Relaxed structures from a DFT study of the reaction SiHCl(g) → SiHCl* (addition to dangling bonds; the Si atom bridges the two sites) at two neighbouring atoms of a step's edge (bare Si and bare Si) on otherwise H-covered Si(001)-2×1 with unrebonded SB steps

They can include metastable forms and reference structures, such as a clean host or a free molecule. Learned potentials proposed many of the starting structures, and made any amorphous part.

A slab (ClH99Si205, net moment 2 μB), relaxed in r2SCAN+rVV10 with the first 128 atoms held:
305
Lattice="15.3748 0 0 0 30.7495 0 0 0 25" pbc="T T F"
H 1.922 0.789 6
H 5.766 0.789 6
H 9.609 0.789 6
H 13.453 0.789 6
H 1.922 3.055 6
H 5.766 3.055 6
H 9.609 3.055 6
H 13.453 3.055 6
H 1.922 4.633 6
H 5.766 4.633 6
H 9.609 4.633 6
H 13.453 4.633 6
H 1.922 6.899 6
H 5.766 6.899 6
H 9.609 6.899 6
H 13.453 6.899 6
H 1.922 8.476 6
H 5.766 8.476 6
H 9.609 8.476 6
H 13.453 8.476 6
H 1.922 10.742 6
H 5.766 10.742 6
H 9.609 10.742 6
H 13.453 10.742 6
H 1.922 12.32 6
H 5.766 12.32 6
H 9.609 12.32 6
H 13.453 12.32 6
H 1.922 14.586 6
H 5.766 14.586 6
H 9.609 14.586 6
H 13.453 14.586 6
H 1.922 16.164 6
H 5.766 16.164 6
H 9.609 16.164 6
H 13.453 16.164 6
H 1.922 18.43 6
H 5.766 18.43 6
H 9.609 18.43 6
H 13.453 18.43 6
H 1.922 20.007 6
H 5.766 20.007 6
H 9.609 20.007 6
H 13.453 20.007 6
H 1.922 22.273 6
H 5.766 22.273 6
H 9.609 22.273 6
H 13.453 22.273 6
H 1.922 23.851 6
H 5.766 23.851 6
H 9.609 23.851 6
H 13.453 23.851 6
H 1.922 26.117 6
H 5.766 26.117 6
H 9.609 26.117 6
H 13.453 26.117 6
H 1.922 27.695 6
H 5.766 27.695 6
H 9.609 27.695 6
H 13.453 27.695 6
H 1.922 29.961 6
H 5.766 29.961 6
H 9.609 29.961 6
H 13.453 29.961 6
Si 1.922 1.922 6.968
Si 5.766 1.922 6.968
Si 9.609 1.922 6.968
Si 13.453 1.922 6.968
Si 1.922 5.766 6.968
Si 5.766 5.766 6.968
Si 9.609 5.766 6.968
Si 13.453 5.766 6.968
Si 1.922 9.609 6.968
Si 5.766 9.609 6.968
Si 9.609 9.609 6.968
Si 13.453 9.609 6.968
Si 1.922 13.453 6.968
Si 5.766 13.453 6.968
Si 9.609 13.453 6.968
Si 13.453 13.453 6.968
Si 1.922 17.297 6.968
Si 5.766 17.297 6.968
Si 9.609 17.297 6.968
Si 13.453 17.297 6.968
Si 1.922 21.14 6.968
Si 5.766 21.14 6.968
Si 9.609 21.14 6.968
Si 13.453 21.14 6.968
Si 1.922 24.984 6.968
Si 5.766 24.984 6.968
Si 9.609 24.984 6.968
Si 13.453 24.984 6.968
Si 1.922 28.828 6.968
Si 5.766 28.828 6.968
Si 9.609 28.828 6.968
Si 13.453 28.828 6.968
Si 0 1.922 8.327
Si 3.844 1.922 8.327
Si 7.687 1.922 8.327
Si 11.531 1.922 8.327
Si 0 5.766 8.327
Si 3.844 5.766 8.327
Si 7.687 5.766 8.327
Si 11.531 5.766 8.327
Si 0 9.609 8.327
Si 3.844 9.609 8.327
Si 7.687 9.609 8.327
Si 11.531 9.609 8.327
Si 0 13.453 8.327
Si 3.844 13.453 8.327
Si 7.687 13.453 8.327
Si 11.531 13.453 8.327
Si 0 17.297 8.327
Si 3.844 17.297 8.327
Si 7.687 17.297 8.327
Si 11.531 17.297 8.327
Si 0 21.14 8.327
Si 3.844 21.14 8.327
Si 7.687 21.14 8.327
Si 11.531 21.14 8.327
Si 0 24.984 8.327
Si 3.844 24.984 8.327
Si 7.687 24.984 8.327
Si 11.531 24.984 8.327
Si 0 28.828 8.327
Si 3.844 28.828 8.327
Si 7.687 28.828 8.327
Si 11.531 28.828 8.327
Si 0 0.002 9.624
Si 3.843 0.001 9.624
Si 7.687 0.001 9.624
Si 11.531 0.002 9.624
Si 3.839 7.685 9.622
Si 7.686 7.685 9.625
Si 11.529 7.686 9.624
Si 15.373 7.686 9.625
Si 0 3.843 9.745
Si 3.839 3.841 9.741
Si 7.687 3.842 9.744
Si 11.533 3.842 9.742
Si 3.861 11.513 9.717
Si 7.672 11.514 9.718
Si 11.542 11.513 9.72
Si 15.357 11.514 9.717
Si 3.869 15.37 9.691
Si 7.664 15.371 9.687
Si 11.555 15.371 9.687
Si 15.358 15.372 9.686
Si 3.876 19.22 9.68
Si 7.654 19.219 9.682
Si 11.568 19.22 9.681
Si 15.342 19.218 9.683
Si 3.864 23.066 9.686
Si 7.668 23.066 9.686
Si 11.553 23.066 9.685
Si 15.356 23.066 9.686
Si 3.861 26.924 9.714
Si 7.67 26.924 9.714
Si 11.549 26.924 9.713
Si 15.358 26.924 9.714
Si 1.922 0.02 10.932
Si 5.765 0.003 10.932
Si 9.609 0.019 10.932
Si 13.453 0.006 10.932
Si 1.919 7.666 10.933
Si 5.76 7.672 10.927
Si 9.608 7.665 10.933
Si 13.45 7.68 10.933
Si 9.613 19.226 10.949
Si 1.925 15.328 10.995
Si 9.61 15.336 10.989
Si 1.923 19.218 10.954
Si 1.923 23.109 10.994
Si 9.611 23.114 10.991
Si 9.61 26.996 11.049
Si 5.759 3.833 11.142
Si 9.613 3.836 11.146
Si 1.922 11.442 11.056
Si 9.605 11.44 11.068
Si 5.768 11.505 11.145
Si 13.449 11.516 11.144
Si 5.771 15.376 11.115
Si 13.456 15.387 11.103
Si 5.763 19.222 11.12
Si 13.454 19.219 11.126
Si 5.765 23.053 11.099
Si 13.455 23.053 11.098
Si 5.765 26.92 11.139
Si 13.454 26.92 11.139
Si 1.922 26.994 11.052
Si 1.92 3.842 11.153
Si 13.452 3.843 11.151
Si 1.927 13.384 12.336
Si 9.627 13.391 12.339
Si 1.923 17.286 12.269
Si 9.613 17.297 12.264
Si 1.923 21.151 12.268
Si 9.612 21.158 12.266
Si 1.923 25.055 12.334
Si 9.611 25.059 12.331
Si 1.921 1.83 12.416
Si 5.764 1.822 12.41
Si 9.61 1.829 12.415
Si 13.453 1.825 12.411
Si 5.753 5.845 12.397
Si 9.615 5.844 12.404
Si 1.919 5.854 12.415
Si 13.451 5.861 12.411
Si 1.92 9.485 12.403
Si 5.759 9.486 12.408
Si 9.6 9.478 12.414
Si 13.448 9.499 12.41
Si 1.922 28.949 12.399
Si 5.765 28.933 12.408
Si 9.609 28.949 12.399
Si 13.453 28.935 12.407
Si 5.762 13.458 12.514
Si 13.46 13.477 12.505
Si 5.763 17.302 12.518
Si 13.454 17.295 12.526
Si 5.766 21.146 12.52
Si 13.455 21.145 12.521
Si 5.766 24.958 12.495
Si 13.455 24.958 12.494
Si -0.001 1.21 13.629
Si 3.844 1.209 13.629
Si 7.686 1.21 13.627
Si 11.532 1.209 13.628
Si 7.681 6.431 13.604
Si 3.842 6.47 13.627
Si 11.528 6.473 13.629
Si 15.371 6.475 13.629
Si 7.673 8.831 13.611
Si 3.84 8.882 13.63
Si 11.527 8.887 13.63
Si 15.372 8.887 13.625
Si 0 29.548 13.624
Si 3.843 29.547 13.624
Si 7.688 29.548 13.623
Si 11.531 29.548 13.624
Si 7.796 17.357 13.745
Si 0.08 13.48 13.775
Si 3.769 13.47 13.785
Si 7.778 13.527 13.766
Si 11.466 13.544 13.752
Si 0.114 17.298 13.764
Si 3.734 17.297 13.763
Si 11.42 17.311 13.762
Si 0.113 21.14 13.761
Si 3.734 21.14 13.761
Si 7.8 21.168 13.758
Si 11.423 21.153 13.758
Si 0.072 24.958 13.768
Si 3.774 24.958 13.768
Si 7.76 24.975 13.765
Si 11.462 24.966 13.765
H 0.099 12.262 14.645
H 0.089 26.175 14.639
H 3.757 26.175 14.64
H 7.776 26.202 14.623
H 11.446 26.186 14.632
H 3.732 12.252 14.651
H 3.848 1.738 15.025
H 7.683 1.739 15.023
H 11.533 1.738 15.025
H 15.371 1.738 15.025
H 3.848 5.935 15.022
H 7.678 5.91 15.003
H 11.529 5.941 15.024
H 15.369 5.946 15.025
H 7.647 9.274 15.03
H 0.005 9.416 15.021
H 3.837 9.412 15.024
H 11.527 9.417 15.025
Si 0.721 15.389 15.001
Si 3.133 15.387 15.003
Si 10.795 15.406 15.012
Si 8.388 15.455 14.967
Si 0.72 19.22 14.98
Si 3.127 19.219 14.98
Si 10.814 19.236 14.979
Si 8.409 19.257 14.978
Si 0.718 23.051 14.996
Si 3.129 23.05 14.996
Si 8.406 23.074 14.995
Si 10.816 23.062 14.995
H 0.008 29.018 15.019
H 3.835 29.017 15.019
H 7.696 29.02 15.019
H 11.523 29.018 15.019
H 9.162 10.98 15.395
Si 8.248 12.142 15.569
H 0.183 15.408 16.393
H 3.669 15.411 16.395
H 7.827 15.438 16.35
H 11.329 15.438 16.404
H 0.183 19.22 16.373
H 3.664 19.22 16.373
H 7.866 19.241 16.368
H 11.352 19.235 16.372
H 0.181 23.032 16.389
H 3.665 23.032 16.389
H 7.868 23.045 16.387
H 11.354 23.041 16.387
Cl 6.549 11.524 16.572

A slab (ClH99Si205, net moment 2 μB), relaxed in r2SCAN+rVV10 with the first 128 atoms held:
305
Lattice="15.3748 0 0 0 30.7495 0 0 0 25" pbc="T T F"
H 1.922 0.789 6
H 5.766 0.789 6
H 9.609 0.789 6
H 13.453 0.789 6
H 1.922 3.055 6
H 5.766 3.055 6
H 9.609 3.055 6
H 13.453 3.055 6
H 1.922 4.633 6
H 5.766 4.633 6
H 9.609 4.633 6
H 13.453 4.633 6
H 1.922 6.899 6
H 5.766 6.899 6
H 9.609 6.899 6
H 13.453 6.899 6
H 1.922 8.476 6
H 5.766 8.476 6
H 9.609 8.476 6
H 13.453 8.476 6
H 1.922 10.742 6
H 5.766 10.742 6
H 9.609 10.742 6
H 13.453 10.742 6
H 1.922 12.32 6
H 5.766 12.32 6
H 9.609 12.32 6
H 13.453 12.32 6
H 1.922 14.586 6
H 5.766 14.586 6
H 9.609 14.586 6
H 13.453 14.586 6
H 1.922 16.164 6
H 5.766 16.164 6
H 9.609 16.164 6
H 13.453 16.164 6
H 1.922 18.43 6
H 5.766 18.43 6
H 9.609 18.43 6
H 13.453 18.43 6
H 1.922 20.007 6
H 5.766 20.007 6
H 9.609 20.007 6
H 13.453 20.007 6
H 1.922 22.273 6
H 5.766 22.273 6
H 9.609 22.273 6
H 13.453 22.273 6
H 1.922 23.851 6
H 5.766 23.851 6
H 9.609 23.851 6
H 13.453 23.851 6
H 1.922 26.117 6
H 5.766 26.117 6
H 9.609 26.117 6
H 13.453 26.117 6
H 1.922 27.695 6
H 5.766 27.695 6
H 9.609 27.695 6
H 13.453 27.695 6
H 1.922 29.961 6
H 5.766 29.961 6
H 9.609 29.961 6
H 13.453 29.961 6
Si 1.922 1.922 6.968
Si 5.766 1.922 6.968
Si 9.609 1.922 6.968
Si 13.453 1.922 6.968
Si 1.922 5.766 6.968
Si 5.766 5.766 6.968
Si 9.609 5.766 6.968
Si 13.453 5.766 6.968
Si 1.922 9.609 6.968
Si 5.766 9.609 6.968
Si 9.609 9.609 6.968
Si 13.453 9.609 6.968
Si 1.922 13.453 6.968
Si 5.766 13.453 6.968
Si 9.609 13.453 6.968
Si 13.453 13.453 6.968
Si 1.922 17.297 6.968
Si 5.766 17.297 6.968
Si 9.609 17.297 6.968
Si 13.453 17.297 6.968
Si 1.922 21.14 6.968
Si 5.766 21.14 6.968
Si 9.609 21.14 6.968
Si 13.453 21.14 6.968
Si 1.922 24.984 6.968
Si 5.766 24.984 6.968
Si 9.609 24.984 6.968
Si 13.453 24.984 6.968
Si 1.922 28.828 6.968
Si 5.766 28.828 6.968
Si 9.609 28.828 6.968
Si 13.453 28.828 6.968
Si 0 1.922 8.327
Si 3.844 1.922 8.327
Si 7.687 1.922 8.327
Si 11.531 1.922 8.327
Si 0 5.766 8.327
Si 3.844 5.766 8.327
Si 7.687 5.766 8.327
Si 11.531 5.766 8.327
Si 0 9.609 8.327
Si 3.844 9.609 8.327
Si 7.687 9.609 8.327
Si 11.531 9.609 8.327
Si 0 13.453 8.327
Si 3.844 13.453 8.327
Si 7.687 13.453 8.327
Si 11.531 13.453 8.327
Si 0 17.297 8.327
Si 3.844 17.297 8.327
Si 7.687 17.297 8.327
Si 11.531 17.297 8.327
Si 0 21.14 8.327
Si 3.844 21.14 8.327
Si 7.687 21.14 8.327
Si 11.531 21.14 8.327
Si 0 24.984 8.327
Si 3.844 24.984 8.327
Si 7.687 24.984 8.327
Si 11.531 24.984 8.327
Si 0 28.828 8.327
Si 3.844 28.828 8.327
Si 7.687 28.828 8.327
Si 11.531 28.828 8.327
Si 0 0.001 9.624
Si 3.844 0.002 9.624
Si 7.687 0.002 9.624
Si 11.531 0.001 9.624
Si 0.005 7.685 9.622
Si 3.845 7.686 9.625
Si 7.689 7.686 9.624
Si 11.532 7.685 9.625
Si 0.005 3.841 9.741
Si 3.844 3.843 9.745
Si 7.686 3.842 9.742
Si 11.531 3.842 9.744
Si 3.862 11.514 9.717
Si 7.676 11.513 9.72
Si 11.546 11.514 9.718
Si 15.358 11.513 9.717
Si 3.86 15.372 9.686
Si 7.663 15.371 9.687
Si 11.554 15.371 9.687
Si 15.35 15.37 9.691
Si 3.877 19.218 9.683
Si 7.65 19.22 9.681
Si 11.564 19.219 9.682
Si 15.342 19.22 9.68
Si 3.863 23.066 9.686
Si 7.666 23.066 9.685
Si 11.551 23.066 9.686
Si 15.355 23.066 9.686
Si 3.86 26.924 9.714
Si 7.669 26.924 9.713
Si 11.548 26.924 9.714
Si 15.358 26.924 9.714
Si 1.922 0.02 10.932
Si 5.766 0.006 10.932
Si 9.609 0.019 10.932
Si 13.453 0.003 10.932
Si 1.924 7.666 10.933
Si 5.768 7.68 10.933
Si 9.61 7.665 10.933
Si 13.459 7.672 10.927
Si 9.605 19.226 10.95
Si 1.919 15.328 10.995
Si 9.608 15.337 10.988
Si 1.921 19.218 10.954
Si 1.921 23.109 10.994
Si 9.608 23.114 10.991
Si 9.608 26.996 11.05
Si 9.606 3.836 11.146
Si 13.459 3.833 11.142
Si 1.922 11.442 11.056
Si 9.614 11.439 11.068
Si 5.769 11.516 11.144
Si 13.451 11.504 11.145
Si 5.762 15.387 11.102
Si 13.448 15.377 11.114
Si 5.764 19.219 11.126
Si 13.455 19.222 11.12
Si 5.764 23.053 11.099
Si 13.453 23.053 11.099
Si 5.764 26.92 11.139
Si 13.453 26.92 11.139
Si 1.922 26.994 11.052
Si 1.924 3.842 11.153
Si 5.766 3.843 11.151
Si 1.918 13.384 12.336
Si 9.59 13.392 12.338
Si 1.92 17.287 12.269
Si 9.606 17.297 12.264
Si 1.921 21.151 12.268
Si 9.607 21.158 12.266
Si 1.921 25.055 12.334
Si 9.608 25.059 12.331
Si 1.922 1.83 12.416
Si 5.766 1.825 12.411
Si 9.609 1.829 12.415
Si 13.454 1.822 12.41
Si 9.603 5.844 12.404
Si 13.466 5.845 12.397
Si 1.925 5.854 12.416
Si 5.768 5.861 12.411
Si 1.923 9.485 12.403
Si 5.77 9.5 12.41
Si 9.619 9.478 12.415
Si 13.459 9.486 12.409
Si 1.922 28.949 12.399
Si 5.765 28.935 12.407
Si 9.609 28.949 12.399
Si 13.453 28.933 12.408
Si 5.759 13.476 12.505
Si 13.458 13.458 12.512
Si 5.764 17.295 12.526
Si 13.456 17.302 12.518
Si 5.763 21.145 12.521
Si 13.452 21.146 12.52
Si 5.763 24.958 12.494
Si 13.452 24.958 12.495
Si 0 1.209 13.629
Si 3.845 1.21 13.629
Si 7.687 1.209 13.628
Si 11.532 1.21 13.627
Si 11.538 6.43 13.603
Si 0.002 6.47 13.628
Si 3.847 6.475 13.629
Si 7.69 6.473 13.629
Si 11.545 8.829 13.612
Si 0.004 8.881 13.63
Si 3.846 8.887 13.625
Si 7.691 8.886 13.63
Si 0.001 29.547 13.624
Si 3.843 29.548 13.624
Si 7.688 29.548 13.624
Si 11.531 29.548 13.623
Si 11.423 17.358 13.746
Si 0.076 13.471 13.785
Si 3.765 13.48 13.775
Si 7.753 13.541 13.752
Si 11.442 13.531 13.762
Si 0.11 17.297 13.763
Si 3.73 17.298 13.764
Si 7.798 17.31 13.762
Si 0.11 21.14 13.761
Si 3.731 21.14 13.761
Si 7.796 21.152 13.758
Si 11.419 21.168 13.758
Si 0.07 24.958 13.768
Si 3.771 24.958 13.768
Si 7.756 24.966 13.765
Si 11.459 24.975 13.765
H 3.746 12.262 14.645
H 0.087 26.175 14.64
H 3.755 26.175 14.639
H 7.772 26.186 14.632
H 11.443 26.201 14.624
H 0.111 12.252 14.651
H 3.847 1.738 15.025
H 7.685 1.738 15.025
H 11.535 1.739 15.023
H 15.371 1.738 15.025
H 3.849 5.946 15.025
H 7.689 5.941 15.024
H 11.54 5.91 15.003
H 15.371 5.935 15.022
H 11.572 9.271 15.031
H 0.005 9.412 15.024
H 3.839 9.416 15.021
H 7.692 9.417 15.026
Si 0.711 15.388 15.003
Si 3.123 15.389 15.001
Si 8.422 15.404 15.01
Si 10.829 15.455 14.967
Si 0.717 19.219 14.98
Si 3.124 19.22 14.98
Si 8.404 19.236 14.98
Si 10.809 19.258 14.978
Si 0.715 23.05 14.996
Si 3.126 23.051 14.996
Si 8.402 23.062 14.995
Si 10.813 23.073 14.996
H 0.009 29.017 15.019
H 3.836 29.018 15.019
H 7.695 29.018 15.019
H 11.523 29.02 15.019
H 10.047 10.981 15.38
Si 10.967 12.138 15.555
H 11.391 15.436 16.35
H 0.175 15.41 16.395
H 3.661 15.408 16.393
H 7.891 15.436 16.404
H 0.18 19.22 16.373
H 3.661 19.22 16.373
H 7.866 19.235 16.372
H 11.353 19.24 16.369
H 0.179 23.032 16.389
H 3.662 23.032 16.389
H 7.865 23.041 16.388
H 11.351 23.045 16.388
Cl 12.654 11.523 16.578

A slab (ClH99Si205), relaxed in r2SCAN+rVV10 with the first 128 atoms held:
305
Lattice="15.3748 0 0 0 30.7495 0 0 0 25" pbc="T T F"
H 1.922 0.789 6
H 5.766 0.789 6
H 9.609 0.789 6
H 13.453 0.789 6
H 1.922 3.055 6
H 5.766 3.055 6
H 9.609 3.055 6
H 13.453 3.055 6
H 1.922 4.633 6
H 5.766 4.633 6
H 9.609 4.633 6
H 13.453 4.633 6
H 1.922 6.899 6
H 5.766 6.899 6
H 9.609 6.899 6
H 13.453 6.899 6
H 1.922 8.476 6
H 5.766 8.476 6
H 9.609 8.476 6
H 13.453 8.476 6
H 1.922 10.742 6
H 5.766 10.742 6
H 9.609 10.742 6
H 13.453 10.742 6
H 1.922 12.32 6
H 5.766 12.32 6
H 9.609 12.32 6
H 13.453 12.32 6
H 1.922 14.586 6
H 5.766 14.586 6
H 9.609 14.586 6
H 13.453 14.586 6
H 1.922 16.164 6
H 5.766 16.164 6
H 9.609 16.164 6
H 13.453 16.164 6
H 1.922 18.43 6
H 5.766 18.43 6
H 9.609 18.43 6
H 13.453 18.43 6
H 1.922 20.007 6
H 5.766 20.007 6
H 9.609 20.007 6
H 13.453 20.007 6
H 1.922 22.273 6
H 5.766 22.273 6
H 9.609 22.273 6
H 13.453 22.273 6
H 1.922 23.851 6
H 5.766 23.851 6
H 9.609 23.851 6
H 13.453 23.851 6
H 1.922 26.117 6
H 5.766 26.117 6
H 9.609 26.117 6
H 13.453 26.117 6
H 1.922 27.695 6
H 5.766 27.695 6
H 9.609 27.695 6
H 13.453 27.695 6
H 1.922 29.961 6
H 5.766 29.961 6
H 9.609 29.961 6
H 13.453 29.961 6
Si 1.922 1.922 6.968
Si 5.766 1.922 6.968
Si 9.609 1.922 6.968
Si 13.453 1.922 6.968
Si 1.922 5.766 6.968
Si 5.766 5.766 6.968
Si 9.609 5.766 6.968
Si 13.453 5.766 6.968
Si 1.922 9.609 6.968
Si 5.766 9.609 6.968
Si 9.609 9.609 6.968
Si 13.453 9.609 6.968
Si 1.922 13.453 6.968
Si 5.766 13.453 6.968
Si 9.609 13.453 6.968
Si 13.453 13.453 6.968
Si 1.922 17.297 6.968
Si 5.766 17.297 6.968
Si 9.609 17.297 6.968
Si 13.453 17.297 6.968
Si 1.922 21.14 6.968
Si 5.766 21.14 6.968
Si 9.609 21.14 6.968
Si 13.453 21.14 6.968
Si 1.922 24.984 6.968
Si 5.766 24.984 6.968
Si 9.609 24.984 6.968
Si 13.453 24.984 6.968
Si 1.922 28.828 6.968
Si 5.766 28.828 6.968
Si 9.609 28.828 6.968
Si 13.453 28.828 6.968
Si 0 1.922 8.327
Si 3.844 1.922 8.327
Si 7.687 1.922 8.327
Si 11.531 1.922 8.327
Si 0 5.766 8.327
Si 3.844 5.766 8.327
Si 7.687 5.766 8.327
Si 11.531 5.766 8.327
Si 0 9.609 8.327
Si 3.844 9.609 8.327
Si 7.687 9.609 8.327
Si 11.531 9.609 8.327
Si 0 13.453 8.327
Si 3.844 13.453 8.327
Si 7.687 13.453 8.327
Si 11.531 13.453 8.327
Si 0 17.297 8.327
Si 3.844 17.297 8.327
Si 7.687 17.297 8.327
Si 11.531 17.297 8.327
Si 0 21.14 8.327
Si 3.844 21.14 8.327
Si 7.687 21.14 8.327
Si 11.531 21.14 8.327
Si 0 24.984 8.327
Si 3.844 24.984 8.327
Si 7.687 24.984 8.327
Si 11.531 24.984 8.327
Si 0 28.828 8.327
Si 3.844 28.828 8.327
Si 7.687 28.828 8.327
Si 11.531 28.828 8.327
Si 0 0.001 9.624
Si 3.844 0.001 9.624
Si 7.687 0.002 9.624
Si 11.531 0.002 9.624
Si 0.003 7.684 9.622
Si 3.841 7.684 9.622
Si 7.686 7.684 9.621
Si 11.533 7.684 9.621
Si 0.002 3.842 9.743
Si 3.842 3.842 9.743
Si 7.687 3.842 9.743
Si 11.531 3.842 9.743
Si 3.864 11.516 9.722
Si 7.676 11.513 9.72
Si 11.542 11.513 9.72
Si 15.355 11.516 9.722
Si 3.878 15.36 9.709
Si 7.64 15.38 9.67
Si 11.578 15.38 9.67
Si 15.34 15.36 9.709
Si 3.875 19.219 9.68
Si 7.652 19.221 9.681
Si 11.567 19.221 9.681
Si 15.343 19.219 9.68
Si 3.863 23.066 9.686
Si 7.667 23.067 9.685
Si 11.552 23.067 9.685
Si 15.356 23.066 9.686
Si 3.86 26.924 9.714
Si 7.67 26.924 9.713
Si 11.549 26.924 9.713
Si 15.358 26.924 9.714
Si 1.922 0.019 10.932
Si 5.765 0.003 10.932
Si 9.609 0.022 10.932
Si 13.453 0.003 10.932
Si 1.922 7.663 10.933
Si 5.763 7.665 10.926
Si 9.609 7.667 10.922
Si 13.455 7.665 10.926
Si 9.609 15.428 10.897
Si 9.609 19.251 10.947
Si 1.922 15.319 11.001
Si 1.922 19.214 10.955
Si 1.922 23.107 10.995
Si 9.609 23.126 10.99
Si 9.609 27.001 11.048
Si 5.764 3.835 11.147
Si 9.609 3.838 11.147
Si 13.455 3.835 11.146
Si 1.922 11.442 11.059
Si 9.609 11.475 11.071
Si 5.762 19.216 11.121
Si 13.456 19.216 11.12
Si 5.764 23.051 11.098
Si 13.454 23.051 11.098
Si 5.764 26.919 11.139
Si 13.454 26.919 11.139
Si 1.922 26.992 11.052
Si 1.922 3.839 11.152
Si 5.776 11.5 11.153
Si 13.443 11.5 11.152
Si 5.788 15.342 11.156
Si 13.43 15.342 11.156
Si 9.609 13.529 12.202
Si 1.922 13.378 12.348
Si 1.922 17.281 12.27
Si 9.609 17.328 12.256
Si 1.922 21.147 12.268
Si 9.609 21.176 12.267
Si 1.922 25.053 12.334
Si 9.609 25.067 12.332
Si 1.922 1.828 12.416
Si 5.765 1.821 12.411
Si 9.609 1.831 12.416
Si 13.454 1.821 12.411
Si 5.762 5.848 12.405
Si 13.457 5.848 12.405
Si 1.922 5.85 12.414
Si 9.609 5.85 12.401
Si 1.922 9.482 12.402
Si 5.764 9.479 12.402
Si 9.609 9.482 12.397
Si 13.455 9.479 12.401
Si 1.922 28.947 12.399
Si 5.766 28.933 12.408
Si 13.453 28.933 12.408
Si 9.609 28.952 12.399
Si 5.762 17.295 12.522
Si 13.456 17.295 12.522
Si 5.764 21.143 12.52
Si 13.454 21.143 12.519
Si 5.764 24.957 12.494
Si 13.454 24.957 12.494
Si 5.821 13.407 12.586
Si 13.398 13.407 12.586
Si -0.001 1.208 13.629
Si 3.844 1.208 13.629
Si 7.686 1.21 13.628
Si 11.532 1.21 13.628
Si -0.001 6.467 13.627
Si 3.844 6.467 13.627
Si 7.686 6.455 13.617
Si 11.533 6.455 13.617
Si 0 8.878 13.624
Si 3.844 8.878 13.625
Si 7.684 8.86 13.613
Si 11.535 8.859 13.613
Si 0.001 29.546 13.624
Si 3.843 29.546 13.624
Si 7.688 29.548 13.624
Si 11.531 29.548 13.624
Si 11.425 17.35 13.746
Si 7.794 17.351 13.746
Si 0.067 13.457 13.8
Si 3.776 13.457 13.8
Si 7.915 13.506 13.802
Si 11.304 13.505 13.8
Si 0.112 17.292 13.765
Si 3.732 17.292 13.765
Si 0.111 21.136 13.761
Si 3.733 21.136 13.761
Si 7.797 21.17 13.758
Si 11.421 21.169 13.758
Si 0.071 24.955 13.768
Si 3.773 24.955 13.768
Si 7.757 24.977 13.765
Si 11.461 24.977 13.765
H 9.606 10.787 14.644
H 0.088 26.172 14.641
H 3.756 26.172 14.641
H 7.769 26.203 14.624
H 11.45 26.202 14.625
H 0.133 12.251 14.683
H 3.71 12.251 14.684
Si 9.61 12.234 14.934
H 3.847 1.737 15.025
H 7.683 1.739 15.025
H 11.535 1.739 15.025
H 15.371 1.737 15.025
H 3.848 5.936 15.023
H 7.688 5.928 15.014
H 11.531 5.927 15.014
H 15.371 5.936 15.023
H 0 9.409 15.019
H 3.843 9.409 15.019
H 7.673 9.378 15.013
H 11.546 9.377 15.013
Si 0.715 15.382 15.004
Si 3.128 15.382 15.004
Si 8.41 15.469 14.981
Si 10.808 15.468 14.98
Si 0.718 19.215 14.98
Si 3.125 19.215 14.98
Si 8.406 19.257 14.975
Si 10.812 19.256 14.975
Si 0.716 23.047 14.995
Si 3.128 23.047 14.995
Si 8.403 23.076 14.996
Si 10.815 23.076 14.996
H 0.008 29.016 15.019
H 3.836 29.016 15.019
H 7.696 29.019 15.019
H 11.522 29.019 15.019
H 0.185 15.413 16.399
H 3.658 15.413 16.399
H 7.858 15.443 16.367
H 11.362 15.441 16.365
H 0.181 19.217 16.373
H 3.663 19.217 16.373
H 7.866 19.244 16.366
H 11.352 19.244 16.366
H 0.18 23.029 16.388
H 3.663 23.029 16.388
H 7.867 23.052 16.389
H 11.352 23.051 16.389
Cl 9.612 12.382 17.003
